Relaxed crystal structures

BaCaCu (P63/mmc), relaxed in r2SCAN:
{"group": "P6_3/mmc", "cell": {"a": 4.24, "c": 29.232}, "sites": [["Ba", "4f", "2/3", "1/3", 0.065], ["Ca", "4f", "1/3", "2/3", 0.188], ["Cu", "2b", 0, 0, 0.25], ["Cu", "2d", "1/3", "2/3", 0.75]]}

Li3Ba2Mg (P63/mmc), relaxed in LDA:
{"group": "P6_3/mmc", "cell": {"a": 6.388, "c": 10.386}, "sites": [["Ba", "4f", "1/3", "2/3", 0.0568], ["Mg", "2a", 0, 0, 0], ["Li", "6h", 0.8391, 0.6782, 0.25]]}
